Fr3CuAg2Bi2 (C2/m)

Fr3CuAg2Bi2 was modelled from Fr3Ag3Sb2 (R-3m; itself a constructed crystal) by replacing 33.3% of the Ag by Cu in an ordered pattern, then replacing Sb by Bi.

HSE06: hybrid DFT (our DFT code), gave the structure
r2SCAN: meta-GGA DFT (our DFT code), relaxed for itself
r2SCAN+D4+SOC: meta-GGA DFT (our DFT code), at the HSE06 geometry
PET-MAD-S 1.6: machine-learned potential, relaxed for itself

Computing times, on virtual CPUs of a shared AMD EPYC server
Method | k-points | One run
HSE06 (our DFT code) | 5×5×4 | 83 s on 8 CPUs
HSE06 (VASP) | 3×3×2 | not given
r2SCAN (our DFT code) | 5×5×4 | 2 min on 1 CPU
r2SCAN+D4+SOC (our DFT code) | 5×5×4 | 2.4 min on 6 CPUs
mTASK (VASP) | 5×5×4 | not given
DSH (our DFT code) | 3×3×2 | 77 s on 2 CPUs
PET-MAD-S 1.6 | n/a | under 1 s on 1 CPU
One run is the wall time to compute the 8-atom cell from scratch, at fixed geometry with those k-points, plus any analysis of its bands, orbitals and charges, which differs between methods. One run of DSH (our DFT code) leaves out the run for its permittivity. Semilocal runs correct the energies, forces and stresses of HSE06 (VASP) for a coarse k-mesh, and a single run's time leaves them out.

{"space_group": "C2/m (No. 12)", "abc_angstrom": [12.03, 6.924, 8.909], "angles": [90, 118.36, 90], "sites": [["Cu", "2c", 0, 0, 0.5], ["Ag", "4f", 0.25, 0.25, 0.5], ["Bi", "4i", 0.2359, 0, 0.7362], ["Fr", "2a", 0, 0, 0], ["Fr", "4i", 0.4196, 0, 0.2404]]}

At 0 K, PBEsol in our DFT code finds it unstable, with imaginary vibration at the zone centre (down to 28i cm⁻¹).

Property | Method and value
Band gap (eV) | HSE06 gives 1.22, r2SCAN gives 1.15, r2SCAN+D4+SOC gives 0.95
Formation energy (eV/atom) | HSE06 gives −0.250, r2SCAN gives −0.242, PET-MAD-S 1.6 gives −0.221
Volume per atom (Å³) | HSE06 gives 40.81, r2SCAN gives 39.86, PET-MAD-S 1.6 gives 39.20
Bulk modulus (GPa) | PET-MAD-S 1.6 gives 18
Harmonic-mean electron mass (m_e) | r2SCAN gives 0.189
Harmonic-mean hole mass (m_e) | r2SCAN gives 0.62
Shear modulus (GPa) | PET-MAD-S 1.6 gives 5

In HSE06 the gap is indirect. mTASK in the program VASP disagrees on the band gap, giving 2.29 eV.